Relaxed point defects in GeZn3N2O2 (Pmc21)

Each is one defect in a periodic cell, named by the atoms that it adds and removes. Nearby atoms may have rearranged, and its site needn't be the most stable one. Unless it was free, the lattice is the bulk crystal's, which may come from another functional.

N in place of one Zn atom (Ge12N25O24Zn35, charge -1), loosely relaxed in r2SCAN:
96
Lattice="0 0 -10.4063 9.434 0 -5.2032 0 -11.2879 0" pbc="T T T"
Zn 9.42 -6.553 -15.549
N 6.274 -0.816 -13.734
N 7.87 -9.507 -13.579
O 6.28 -6.575 -13.578
O 9.398 -6.545 -13.575
O 7.833 -3.707 -13.568
Ge 6.278 -10.381 -13.014
Zn 4.696 -7.579 -12.961
Zn 7.855 -7.59 -12.98
Zn 4.708 -1.858 -12.987
Zn 7.85 -1.833 -12.986
Zn 6.27 -4.72 -12.94
Zn 9.414 -4.701 -12.945
N 2.804 -10.488 -11.187
O 1.563 -7.109 -11.159
N 9.35 -10.493 -11.104
N 6.17 -10.447 -11.138
O 4.701 -7.59 -10.98
O 7.834 -7.569 -11
O 3.206 -4.66 -10.965
O 6.293 -4.727 -10.969
O 9.422 -4.694 -10.978
N 4.705 -1.773 -10.964
N 7.831 -1.796 -10.965
N 1.565 -1.877 -10.948
N 1.561 -9.925 -10.718
Zn 4.525 -9.453 -10.408
Zn 7.791 -9.436 -10.404
Zn 9.411 -6.569 -10.376
Zn 1.572 -3.79 -10.356
Ge 0.035 -0.937 -10.379
Ge 3.095 -0.933 -10.385
Ge 6.268 -0.879 -10.401
Ge 9.418 -0.911 -10.399
Zn 3.143 -6.559 -10.349
Zn 6.266 -6.589 -10.349
Zn 4.749 -3.685 -10.344
Zn 7.852 -3.709 -10.349
N 0.004 -0.824 -8.518
N 3.124 -0.825 -8.522
N 6.29 -0.817 -8.533
N 4.696 -9.508 -8.379
N 7.855 -9.491 -8.375
O 6.284 -6.575 -8.374
O 9.396 -6.57 -8.424
O 3.169 -6.545 -8.374
O 1.569 -3.74 -8.368
O 4.735 -3.705 -8.363
O 7.865 -3.726 -8.373
N 1.566 -9.442 -8.013
Ge 0.024 -10.381 -7.781
Ge 3.11 -10.382 -7.783
Ge 6.287 -10.383 -7.812
Zn 4.71 -7.592 -7.776
Zn 7.869 -7.578 -7.761
Zn 1.567 -7.534 -7.817
Zn 1.566 -1.871 -7.774
Zn 7.856 -1.858 -7.784
Zn 4.712 -1.83 -7.784
Zn 9.432 -4.755 -7.717
Zn 3.158 -4.702 -7.742
Zn 6.298 -4.72 -7.74
N 3.211 -10.49 -5.902
N 6.394 -10.443 -5.937
O 4.731 -7.568 -5.796
O 7.866 -7.589 -5.777
O 1.566 -7.491 -5.793
O 3.153 -4.695 -5.775
O 6.28 -4.725 -5.767
O 9.368 -4.655 -5.76
N 1.568 -1.806 -5.756
N 4.737 -1.792 -5.759
N 7.86 -1.771 -5.761
Zn 1.563 -9.409 -5.344
Zn 8.039 -9.453 -5.205
Zn 4.771 -9.435 -5.203
Zn 3.152 -6.569 -5.169
Ge 3.15 -0.908 -5.196
Ge 6.298 -0.873 -5.196
Zn 6.299 -6.587 -5.146
Zn 1.57 -3.725 -5.139
Zn 4.721 -3.707 -5.145
Zn 7.823 -3.683 -5.141
N 1.563 -9.459 -3.288
N 0 -0.846 -3.332
N 3.129 -0.847 -3.331
N 4.708 -9.493 -3.172
O 3.169 -6.572 -3.218
O 1.564 -3.75 -3.164
O 4.702 -3.727 -3.169
Ge 0.038 -10.378 -2.684
Ge 3.09 -10.378 -2.688
Zn 1.563 -7.59 -2.564
Zn 1.564 -1.881 -2.567
Zn 3.13 -4.754 -2.516
N 0.324 -10.497 -0.775

N in place of one Zn atom (Ge12N25O24Zn35, charge -3), loosely relaxed in r2SCAN:
96
Lattice="0 0 -10.4063 9.434 0 -5.2032 0 -11.2879 0" pbc="T T T"
O 9.241 -6.349 -13.708
N 6.253 -0.844 -13.708
N 9.417 -0.784 -13.707
N 7.673 -9.508 -13.544
O 6.299 -6.625 -13.539
O 7.822 -3.671 -13.547
Ge 6.174 -10.406 -12.985
Zn 8.037 -7.604 -12.991
Zn 4.701 -1.885 -12.976
Zn 7.849 -1.825 -12.952
Ge 9.236 -10.364 -12.912
Zn 4.715 -7.595 -12.939
Zn 6.316 -4.78 -12.947
N 3.182 -10.513 -11.173
O 1.554 -7.515 -11.223
N 6.245 -10.502 -11.12
N 9.263 -10.543 -11.034
O 4.678 -7.586 -10.968
O 7.835 -7.577 -10.983
O 6.276 -4.758 -10.964
O 9.43 -4.672 -10.966
N 4.716 -1.844 -10.95
O 3.124 -4.716 -10.941
N 7.835 -1.851 -10.927
N 1.564 -1.792 -10.94
Zn 1.638 -9.353 -10.488
Zn 4.702 -9.442 -10.377
Zn 0.08 -6.595 -10.354
Zn 9.386 -6.544 -10.387
Ge 0.004 -0.865 -10.365
Ge 3.152 -0.908 -10.397
Ge 6.277 -0.923 -10.381
Zn 7.795 -9.425 -10.333
Zn 3.025 -6.653 -10.278
Zn 6.246 -6.62 -10.324
Zn 4.706 -3.765 -10.319
Zn 7.83 -3.755 -10.325
Zn 1.573 -3.707 -10.321
Ge 9.392 -0.923 -10.332
N 2.131 -9.19 -8.632
N 9.422 -0.88 -8.463
N 3.197 -0.844 -8.536
N 6.321 -0.848 -8.512
N 4.911 -9.505 -8.375
O 6.302 -6.616 -8.36
O 9.339 -6.517 -8.368
O 3.301 -6.409 -8.422
N 7.92 -9.507 -8.32
O 4.764 -3.708 -8.348
O 7.835 -3.747 -8.347
O 1.577 -3.629 -8.342
Ge 3.303 -10.356 -7.884
Ge 6.384 -10.417 -7.768
Zn 4.621 -7.599 -7.8
Zn 4.743 -1.859 -7.77
Zn 1.577 -1.756 -7.758
N 1.016 -9.03 -7.743
Zn 7.869 -7.593 -7.719
Zn 6.272 -4.786 -7.721
Zn 0.018 -4.667 -7.742
Zn 3.126 -4.684 -7.746
Zn 7.853 -1.892 -7.737
N 3.154 -10.463 -6.005
N 6.297 -10.475 -5.9
O 4.75 -7.557 -5.796
O 7.871 -7.579 -5.754
O 3.161 -4.647 -5.766
N 4.714 -1.786 -5.751
Zn 1.484 -9.286 -5.735
O 6.294 -4.728 -5.74
N 1.549 -1.78 -5.739
N 7.863 -1.798 -5.716
Zn 4.682 -9.419 -5.201
Zn 3.216 -6.512 -5.181
Ge 3.125 -0.862 -5.218
Ge 6.284 -0.896 -5.167
Zn 7.865 -9.431 -5.135
O 1.595 -7.484 -5.141
Zn 6.322 -6.598 -5.089
Zn 1.576 -3.699 -5.139
Zn 4.736 -3.694 -5.131
Zn 7.874 -3.733 -5.111
N 3.143 -0.86 -3.347
N 1.562 -9.561 -3.182
N 4.64 -9.505 -3.179
O 3.247 -6.508 -3.164
O 1.582 -3.733 -3.161
O 4.738 -3.747 -3.154
Zn 1.58 -7.575 -2.907
Ge 0.046 -10.407 -2.583
Ge 3.093 -10.416 -2.628
Zn 1.58 -1.872 -2.559
Zn -0.001 -4.716 -2.521
Zn 3.152 -4.719 -2.486
N 0.012 -10.447 -0.694
O 0.009 -4.672 -0.572

N in place of one Zn atom (Ge12N25O24Zn35, charge +2, atomic moments summing to 0.8 μB), loosely relaxed in r2SCAN:
96
Lattice="0 0 -10.4063 9.434 0 -5.2032 0 -11.2879 0" pbc="T T T"
N 6.289 -0.804 -13.713
N 7.854 -9.488 -13.552
O 6.292 -6.563 -13.588
O 9.424 -6.552 -13.607
O 7.868 -3.706 -13.596
Ge 6.266 -10.38 -12.977
Ge 9.395 -10.402 -12.971
Zn 4.712 -7.533 -12.975
Zn 7.865 -7.539 -12.959
Zn 6.301 -4.711 -12.958
Zn 9.433 -4.711 -12.951
Zn 4.715 -1.851 -13.001
Zn 7.829 -1.87 -12.956
N 9.396 -10.468 -11.111
N 2.752 -10.39 -11.131
N 6.198 -10.438 -11.103
O 1.576 -7.603 -11.016
O 4.708 -7.562 -10.997
O 7.85 -7.559 -10.98
O 3.163 -4.731 -10.989
O 6.297 -4.704 -10.986
O 9.43 -4.702 -10.986
N 1.573 -1.834 -10.955
N 4.691 -1.75 -10.969
N 7.837 -1.781 -10.946
N 1.573 -10.026 -10.628
Zn 4.662 -9.371 -10.351
Zn 7.826 -9.407 -10.381
Zn 0.052 -6.608 -10.376
Zn 3.103 -6.615 -10.37
Zn 6.274 -6.564 -10.353
Zn 4.724 -3.745 -10.368
Ge 6.28 -0.87 -10.372
Ge 9.426 -0.91 -10.395
Zn 1.583 -3.819 -10.347
Zn 7.863 -3.714 -10.348
Ge 0.025 -1.02 -10.314
Ge 3.123 -1.025 -10.313
N 0.002 -0.831 -8.493
N 3.138 -0.835 -8.493
N 6.289 -0.807 -8.509
O 6.289 -6.566 -8.383
O 3.163 -6.549 -8.4
O 1.577 -3.716 -8.387
O 4.724 -3.712 -8.399
O 7.865 -3.71 -8.37
N 4.724 -9.49 -8.35
N 7.891 -9.482 -8.321
N 1.573 -9.487 -8.189
Ge 3.184 -10.405 -7.769
Ge 6.312 -10.383 -7.775
Zn 1.578 -7.522 -7.835
Zn 4.717 -7.543 -7.752
Zn 7.871 -7.53 -7.761
Zn 6.293 -4.712 -7.755
Zn 4.751 -1.878 -7.761
Zn 7.862 -1.855 -7.793
Zn 3.158 -4.706 -7.745
Zn 1.566 -1.885 -7.734
N 3.184 -10.468 -5.909
N 6.383 -10.438 -5.903
O 4.732 -7.555 -5.775
O 7.874 -7.553 -5.785
O 1.576 -7.534 -5.847
O 3.164 -4.705 -5.782
O 6.296 -4.695 -5.784
O 9.431 -4.724 -5.788
N 7.892 -1.75 -5.764
N 1.573 -1.8 -5.738
N 4.745 -1.78 -5.747
Zn 1.574 -9.396 -5.297
Zn 4.761 -9.406 -5.189
Zn 0.005 -6.568 -5.172
Zn 3.142 -6.569 -5.163
Zn 6.301 -6.552 -5.151
Zn 1.582 -3.746 -5.152
Zn 7.871 -3.741 -5.159
Ge 3.155 -0.91 -5.196
Ge 6.303 -0.869 -5.17
Zn 7.913 -9.367 -5.149
Zn 4.725 -3.713 -5.144
N 1.572 -9.434 -3.267
N 0.009 -0.818 -3.318
N 3.131 -0.82 -3.321
O 0.002 -6.561 -3.206
O 3.145 -6.558 -3.201
O 1.577 -3.728 -3.175
O 4.725 -3.708 -3.166
N 4.687 -9.484 -3.123
Ge 0.058 -10.36 -2.714
Ge 3.087 -10.362 -2.718
Zn 0 -4.721 -2.557
Zn 3.155 -4.716 -2.555
Zn 1.57 -1.881 -2.602
Zn 1.574 -7.532 -2.542
N 0.389 -10.387 -0.725

N in place of one Zn atom (Ge12N25O24Zn35, charge -2, atomic moments summing to 0.7 μB), loosely relaxed in r2SCAN:
96
Lattice="0 0 -10.4063 9.434 0 -5.2032 0 -11.2879 0" pbc="T T T"
O 9.312 -6.455 -13.653
N 6.26 -0.836 -13.709
N 9.417 -0.744 -13.705
N 7.659 -9.468 -13.553
O 6.266 -6.577 -13.558
O 7.851 -3.684 -13.556
Ge 6.163 -10.4 -12.988
Zn 7.924 -7.544 -12.982
Zn 4.706 -1.882 -12.971
Zn 7.854 -1.838 -12.962
Ge 9.157 -10.36 -12.895
Zn 4.701 -7.577 -12.946
Zn 6.309 -4.734 -12.944
N 3.173 -10.488 -11.17
O 1.569 -7.529 -11.192
N 6.249 -10.493 -11.124
N 9.271 -10.535 -11.041
O 4.69 -7.573 -10.974
O 7.824 -7.569 -10.983
O 3.126 -4.699 -10.957
O 6.277 -4.739 -10.967
O 9.43 -4.677 -10.975
N 1.565 -1.777 -10.931
N 4.713 -1.828 -10.946
N 7.838 -1.842 -10.936
Zn 1.606 -9.362 -10.523
Zn 4.708 -9.426 -10.385
Zn 9.386 -6.544 -10.388
Ge 0.002 -0.852 -10.369
Ge 3.154 -0.89 -10.399
Ge 6.28 -0.917 -10.382
Zn 7.79 -9.411 -10.335
Zn 0.079 -6.595 -10.336
Zn 3.057 -6.609 -10.314
Zn 6.247 -6.593 -10.323
Zn 4.708 -3.751 -10.326
Zn 1.571 -3.698 -10.322
Zn 7.842 -3.749 -10.332
Ge 9.397 -0.932 -10.339
N 2.033 -9.384 -8.616
N 9.422 -0.873 -8.474
N 3.198 -0.822 -8.533
N 6.315 -0.841 -8.512
N 4.915 -9.48 -8.374
O 6.309 -6.596 -8.361
O 3.244 -6.481 -8.426
O 9.348 -6.517 -8.366
O 4.741 -3.726 -8.355
O 7.842 -3.739 -8.352
N 7.921 -9.496 -8.33
O 1.571 -3.631 -8.344
Ge 3.381 -10.383 -7.832
Ge 6.396 -10.41 -7.772
Zn 4.655 -7.559 -7.789
Zn 0.029 -4.715 -7.754
Zn 3.11 -4.726 -7.765
Zn 4.743 -1.88 -7.774
Zn 1.574 -1.753 -7.762
N 1.119 -9.167 -7.668
Zn 7.873 -7.581 -7.718
Zn 6.278 -4.764 -7.724
Zn 7.855 -1.888 -7.74
N 3.191 -10.476 -5.979
N 6.303 -10.475 -5.907
N 9.432 -10.44 -5.915
O 4.746 -7.552 -5.793
O 7.872 -7.563 -5.751
O 3.158 -4.661 -5.783
N 4.722 -1.795 -5.753
O 6.304 -4.713 -5.749
N 1.558 -1.775 -5.744
N 7.869 -1.789 -5.718
Zn 1.523 -9.37 -5.564
Zn 4.712 -9.409 -5.19
Zn 7.856 -9.416 -5.155
O 1.577 -7.508 -5.181
Zn 3.187 -6.524 -5.189
Zn 1.577 -3.704 -5.154
Ge 3.141 -0.883 -5.201
Ge 6.287 -0.897 -5.169
Zn 6.315 -6.577 -5.111
Zn 4.731 -3.708 -5.141
Zn 7.884 -3.723 -5.123
N 3.146 -0.858 -3.334
N 1.564 -9.561 -3.211
N 4.641 -9.49 -3.177
O 3.223 -6.509 -3.168
O 1.573 -3.725 -3.17
O 4.729 -3.734 -3.163
Zn 1.573 -7.57 -2.892
Ge 0.041 -10.406 -2.599
Ge 3.099 -10.41 -2.63
Zn 1.577 -1.871 -2.556
Zn 0 -4.714 -2.517
Zn 3.144 -4.713 -2.51
O 0.015 -4.687 -0.559

N in place of one Ge atom (Ge11N25O24Zn36, charge +1), loosely relaxed in r2SCAN:
96
Lattice="0 0 -10.4063 9.434 0 -5.2032 0 -11.2879 0" pbc="T T T"
N 6.243 -0.884 -13.724
O 6.381 -6.698 -13.56
O 7.859 -3.766 -13.587
N 9.27 -0.556 -13.568
N 8.019 -9.785 -13.469
Ge 6.22 -10.487 -12.96
Zn 7.995 -7.684 -12.954
Zn 6.303 -4.821 -12.955
Zn 4.651 -1.911 -12.968
N 8.905 -10.733 -12.885
Zn 4.732 -7.586 -12.945
Zn 7.702 -1.977 -12.943
N 9.133 -10.624 -11.595
N 3.157 -10.459 -11.167
N 6.258 -10.494 -11.11
O 4.712 -7.552 -10.971
O 7.871 -7.583 -10.995
O 1.582 -7.526 -11.032
O 3.113 -4.686 -10.963
O 6.278 -4.738 -10.98
O 9.424 -4.702 -10.962
N 7.808 -1.846 -10.956
N 4.682 -1.804 -10.944
N 1.499 -1.74 -10.886
Ge 9.402 -0.975 -10.48
Zn 4.685 -9.412 -10.355
Zn 7.818 -9.428 -10.434
Ge 3.122 -0.863 -10.386
Ge 6.249 -0.92 -10.356
Zn 1.617 -9.386 -10.339
Zn 0.019 -6.578 -10.346
Zn 3.129 -6.558 -10.327
Zn 6.293 -6.589 -10.329
Zn 9.415 -6.556 -10.334
Zn 7.835 -3.766 -10.309
Zn 1.542 -3.691 -10.339
Zn 4.708 -3.733 -10.345
N 9.424 -0.771 -8.623
N 3.122 -0.787 -8.528
N 6.298 -0.825 -8.497
N 7.898 -9.484 -8.416
N 1.729 -9.38 -8.422
O 0.026 -6.573 -8.375
O 6.329 -6.559 -8.358
O 9.429 -6.566 -8.367
O 3.185 -6.472 -8.364
O 4.727 -3.691 -8.366
O 1.521 -3.625 -8.354
N 4.797 -9.472 -8.345
O 7.863 -3.703 -8.337
Ge 6.326 -10.374 -7.796
Ge 3.14 -10.308 -7.843
Zn 1.628 -7.587 -7.794
Zn 4.717 -7.545 -7.776
Zn 4.688 -1.821 -7.786
Zn 7.879 -1.831 -7.771
Zn 1.557 -1.748 -7.781
Zn 7.873 -7.584 -7.723
Zn 0.016 -4.73 -7.733
Zn 6.273 -4.708 -7.723
Zn 3.12 -4.634 -7.746
N 3.129 -10.459 -5.941
N 6.329 -10.457 -5.909
O 1.568 -7.489 -5.78
O 4.72 -7.545 -5.779
O 3.136 -4.66 -5.769
O 9.426 -4.715 -5.76
N 1.564 -1.79 -5.778
N 4.698 -1.784 -5.758
O 7.874 -7.614 -5.723
O 6.292 -4.72 -5.746
N 7.872 -1.758 -5.711
Zn 7.935 -9.473 -5.15
Zn 4.744 -9.418 -5.222
Zn 1.751 -9.292 -5.22
Zn 3.171 -6.512 -5.164
Zn 7.865 -3.705 -5.165
Ge 3.13 -0.879 -5.195
Ge 6.262 -0.891 -5.193
Ge 9.389 -0.77 -5.181
Zn 6.306 -6.585 -5.132
Zn 1.559 -3.706 -5.128
Zn 4.724 -3.703 -5.141
N 3.12 -0.836 -3.323
N 1.604 -9.47 -3.227
N 4.752 -9.505 -3.183
O 3.186 -6.562 -3.188
O 4.744 -3.773 -3.158
O 1.567 -3.691 -3.145
Ge 0.034 -10.351 -2.651
Ge 3.156 -10.396 -2.612
Zn 1.596 -7.545 -2.577
Zn 1.525 -1.823 -2.559
Zn 0.002 -4.717 -2.524
Zn 3.135 -4.716 -2.524
N 0.045 -10.408 -0.78

N in place of one Ge atom (Ge11N25O24Zn36, charge -1), loosely relaxed in r2SCAN:
96
Lattice="0 0 -10.4063 9.434 0 -5.2032 0 -11.2879 0" pbc="T T T"
Zn 9.431 -6.588 -15.547
N 7.572 -9.342 -13.657
N 6.273 -0.814 -13.721
O 6.258 -6.512 -13.578
O 9.433 -6.54 -13.572
O 7.864 -3.702 -13.556
N 9.428 -0.683 -13.451
Ge 6.235 -10.336 -13.041
Zn 4.724 -7.592 -12.996
Zn 7.859 -7.591 -12.989
Zn 4.702 -1.831 -12.976
Zn 6.281 -4.695 -12.93
Zn 9.431 -4.707 -12.926
Zn 7.782 -1.859 -12.933
N 3.135 -10.469 -11.177
N 6.295 -10.493 -11.15
O 1.563 -7.523 -11.057
O 4.701 -7.565 -11.003
O 7.87 -7.566 -10.98
O 3.13 -4.699 -10.956
O 6.271 -4.725 -10.954
N 7.821 -1.874 -10.93
N 4.697 -1.797 -10.949
N 1.521 -1.744 -10.867
Zn 7.883 -9.463 -10.541
Zn 1.592 -9.393 -10.352
Zn 4.707 -9.443 -10.403
Zn 6.272 -6.597 -10.362
Zn 9.431 -6.577 -10.359
Ge 3.137 -0.864 -10.385
Ge 6.278 -0.908 -10.386
Zn 3.122 -6.587 -10.336
Zn 7.84 -3.767 -10.294
Zn 1.561 -3.692 -10.336
Zn 4.705 -3.709 -10.333
Ge -0.001 -0.748 -10.281
N 9.43 -0.835 -8.558
N 7.908 -9.512 -8.467
N 1.886 -9.322 -8.473
N 6.327 -0.855 -8.519
N 3.159 -0.81 -8.521
N 4.835 -9.501 -8.39
O 6.292 -6.567 -8.391
O 9.43 -6.568 -8.395
O 3.174 -6.505 -8.373
O 1.562 -3.697 -8.353
O 4.731 -3.703 -8.354
O 7.868 -3.73 -8.316
Ge 6.35 -10.401 -7.832
Ge 3.2 -10.331 -7.842
Zn 1.569 -7.592 -7.784
Zn 4.702 -7.596 -7.799
Zn 7.858 -7.601 -7.813
Zn 4.732 -1.826 -7.773
Zn 9.431 -4.751 -7.7
Zn 3.149 -4.688 -7.731
Zn 6.278 -4.734 -7.72
Zn 1.652 -1.853 -7.731
Zn 7.892 -1.857 -7.722
N 0.004 -10.766 -7.625
N 0.002 -10.716 -6.284
N 3.14 -10.492 -5.951
N 6.302 -10.468 -5.97
O 1.56 -7.568 -5.777
O 4.729 -7.565 -5.804
O 7.866 -7.529 -5.846
O 3.162 -4.723 -5.755
O 6.303 -4.699 -5.751
O 0.002 -4.71 -5.746
O 9.433 -4.705 -5.736
N 1.613 -1.873 -5.73
N 4.735 -1.795 -5.748
N 7.911 -1.744 -5.664
Zn 1.547 -9.467 -5.343
Zn 4.726 -9.443 -5.206
Zn 3.157 -6.596 -5.167
Ge 0 -1.036 -5.223
Ge 3.155 -0.906 -5.183
Ge 6.295 -0.864 -5.178
Zn 7.846 -9.395 -5.138
Zn 6.304 -6.584 -5.138
Zn 1.595 -3.765 -5.09
Zn 4.727 -3.707 -5.134
Zn 7.871 -3.691 -5.132
N 1.528 -9.513 -3.266
N 3.106 -0.856 -3.316
N 4.607 -9.497 -3.189
O 3.14 -6.566 -3.194
O 4.703 -3.707 -3.153
O 1.561 -3.729 -3.112
Ge 0.001 -10.393 -2.62
Ge 3.091 -10.402 -2.632
Zn 1.57 -7.599 -2.615
Zn 3.15 -4.733 -2.521
Zn 1.535 -1.855 -2.523
N 0 -10.394 -0.737

N in place of one Ge atom (Ge11N25O24Zn36, charge +2, atomic moments summing to 0.7 μB), loosely relaxed in r2SCAN:
96
Lattice="0 0 -10.4063 9.434 0 -5.2032 0 -11.2879 0" pbc="T T T"
N 6.251 -0.882 -13.728
O 6.367 -6.689 -13.566
O 7.862 -3.764 -13.595
N 9.296 -0.533 -13.581
N 8.024 -9.78 -13.476
Ge 6.217 -10.486 -12.964
Zn 6.301 -4.81 -12.959
Zn 4.654 -1.911 -12.968
N 8.901 -10.724 -12.894
Zn 7.961 -7.667 -12.947
Zn 4.727 -7.581 -12.945
Zn 7.704 -1.981 -12.947
N 9.162 -10.602 -11.609
N 3.155 -10.453 -11.144
N 6.271 -10.497 -11.116
O 4.714 -7.552 -10.97
O 7.874 -7.582 -10.992
O 1.581 -7.542 -10.991
O 3.112 -4.683 -10.966
O 6.282 -4.735 -10.987
O 9.426 -4.708 -10.965
N 7.813 -1.839 -10.964
N 4.68 -1.804 -10.942
N 1.497 -1.741 -10.883
Ge 9.402 -0.969 -10.479
Zn 1.581 -9.409 -10.405
Zn 4.712 -9.411 -10.379
Zn 7.826 -9.426 -10.437
Zn 0.001 -6.571 -10.35
Zn 4.713 -3.737 -10.354
Ge 3.12 -0.872 -10.392
Ge 6.252 -0.922 -10.362
Zn 6.296 -6.582 -10.337
Zn 3.141 -6.542 -10.346
Zn 9.406 -6.55 -10.316
Zn 7.839 -3.764 -10.317
Zn 1.539 -3.696 -10.345
N 9.418 -0.766 -8.621
N 1.897 -9.287 -8.481
N 3.109 -0.803 -8.523
N 6.284 -0.829 -8.502
N 4.797 -9.467 -8.356
N 7.89 -9.481 -8.417
O 0.014 -6.587 -8.374
O 6.329 -6.56 -8.366
O 9.433 -6.568 -8.353
O 3.174 -6.503 -8.37
O 4.721 -3.712 -8.375
O 1.52 -3.645 -8.36
O 7.864 -3.703 -8.345
Ge 3.247 -10.38 -7.801
Ge 6.335 -10.386 -7.796
Zn 1.615 -7.511 -7.751
Zn 4.737 -7.532 -7.768
Zn 4.694 -1.855 -7.781
Zn 1.551 -1.785 -7.77
Zn 7.872 -1.837 -7.778
Zn 7.872 -7.581 -7.723
Zn 0.005 -4.733 -7.732
Zn 6.281 -4.708 -7.727
Zn 3.119 -4.645 -7.748
N 3.111 -10.46 -5.933
N 6.311 -10.457 -5.914
O 1.562 -7.497 -5.776
O 4.707 -7.546 -5.78
O 3.13 -4.668 -5.775
O 6.286 -4.721 -5.753
O 9.423 -4.717 -5.762
N 1.559 -1.792 -5.773
N 4.688 -1.785 -5.755
O 7.865 -7.613 -5.724
N 7.862 -1.761 -5.719
Zn 7.905 -9.468 -5.157
Zn 4.746 -9.409 -5.21
Zn 1.767 -9.276 -5.168
Zn 7.859 -3.711 -5.172
Ge 3.122 -0.894 -5.179
Ge 6.255 -0.894 -5.198
Ge 9.378 -0.785 -5.193
Zn 6.297 -6.58 -5.136
Zn 3.17 -6.506 -5.147
Zn 1.556 -3.712 -5.126
Zn 4.719 -3.711 -5.142
N 3.119 -0.83 -3.312
N 1.601 -9.467 -3.196
N 4.746 -9.505 -3.178
O 3.174 -6.565 -3.176
O 4.741 -3.768 -3.162
O 1.566 -3.689 -3.146
Ge 0.022 -10.351 -2.648
Ge 3.156 -10.394 -2.596
Zn 1.52 -1.825 -2.561
Zn 1.59 -7.538 -2.549
Zn 0.001 -4.712 -2.526
Zn 3.134 -4.711 -2.528
N 0.027 -10.41 -0.771

Zn in place of one O atom (Ge12N24O23Zn37, charge +2), relaxed in r2SCAN:
96
Lattice="0 0 -10.4063 9.434 0 -5.2032 0 -11.2879 0" pbc="T T T"
Zn 9.373 -6.571 -15.549
N 6.282 -0.839 -13.753
N 7.866 -9.508 -13.556
O 6.261 -6.562 -13.557
O 7.851 -3.747 -13.537
Ge 6.283 -10.414 -13.018
Zn 7.779 -7.608 -13.034
Zn 7.851 -1.85 -13.009
Zn 6.259 -4.705 -12.93
N 3.165 -10.494 -11.168
N 6.31 -10.447 -11.148
O 4.746 -7.601 -11.054
O 8.057 -7.49 -10.962
O 9.406 -4.759 -10.951
O 3.157 -4.674 -11.043
O 6.317 -4.734 -10.953
N 1.574 -1.814 -10.974
N 4.736 -1.799 -10.989
N 7.874 -1.756 -10.992
O 1.58 -7.57 -10.827
Zn 1.572 -9.547 -10.467
Zn 3.241 -6.506 -10.489
Zn 4.717 -9.465 -10.407
Zn 7.879 -9.436 -10.39
Zn 6.238 -6.6 -10.397
Zn 4.728 -3.699 -10.366
Zn 7.829 -3.613 -10.392
Ge 3.155 -0.921 -10.42
Ge 6.293 -0.881 -10.417
Zn 1.621 -3.697 -10.304
Zn 8.775 -6.069 -9.717
N 3.159 -0.856 -8.551
N 6.298 -0.846 -8.55
O 3.277 -6.534 -8.489
N 0.002 -0.848 -8.542
N 1.589 -9.573 -8.422
N 4.725 -9.504 -8.384
N 7.86 -9.495 -8.37
Zn 1.774 -7.666 -8.437
O 6.376 -6.598 -8.423
O 4.741 -3.752 -8.389
O 7.907 -3.786 -8.405
O 1.597 -3.76 -8.334
O 0.08 -6.654 -8.194
O 9.38 -6.536 -8.018
Ge 0.002 -10.422 -7.812
Ge 3.17 -10.434 -7.816
Ge 6.292 -10.423 -7.816
Ge 9.43 -10.414 -7.823
Zn 4.771 -7.595 -7.771
Zn 0.001 -4.695 -7.755
Zn 6.305 -4.731 -7.75
Zn 1.584 -1.865 -7.795
Zn 4.727 -1.877 -7.8
Zn 7.865 -1.877 -7.804
Zn 3.182 -4.725 -7.716
Zn 7.805 -7.674 -7.589
Zn 0.661 -7.244 -6.226
N 6.283 -10.492 -5.952
N 9.409 -10.494 -5.957
N 3.134 -10.477 -5.95
N 0.032 -10.441 -5.94
O 4.625 -7.568 -5.795
O 3.099 -4.816 -5.752
O 6.279 -4.737 -5.785
N 1.57 -1.817 -5.775
N 4.707 -1.83 -5.778
N 7.855 -1.823 -5.777
O 7.798 -7.58 -5.634
O 9.433 -4.702 -5.592
Zn 4.721 -9.462 -5.218
Zn 7.845 -9.497 -5.17
Zn 1.613 -9.398 -5.197
Zn 2.934 -6.719 -5.208
Zn 4.677 -3.756 -5.183
Zn 1.574 -3.724 -5.156
Ge 0.022 -0.887 -5.208
Ge 3.144 -0.917 -5.215
Ge 6.277 -0.923 -5.214
Ge 9.43 -0.925 -5.209
Zn 6.175 -6.568 -5.128
Zn 7.802 -3.702 -5.105
N 3.142 -0.838 -3.352
N 0.003 -0.839 -3.344
N 1.573 -9.482 -3.161
N 4.721 -9.51 -3.196
O 3.076 -6.608 -3.212
O 1.552 -3.732 -3.181
O 4.71 -3.743 -3.204
Ge 3.156 -10.413 -2.628
Zn 4.67 -7.602 -2.64
Zn 3.136 -4.73 -2.616
Zn 1.585 -1.854 -2.591
Zn 4.711 -1.873 -2.607
Zn 1.561 -7.601 -2.476
Zn 0.047 -4.583 -2.32
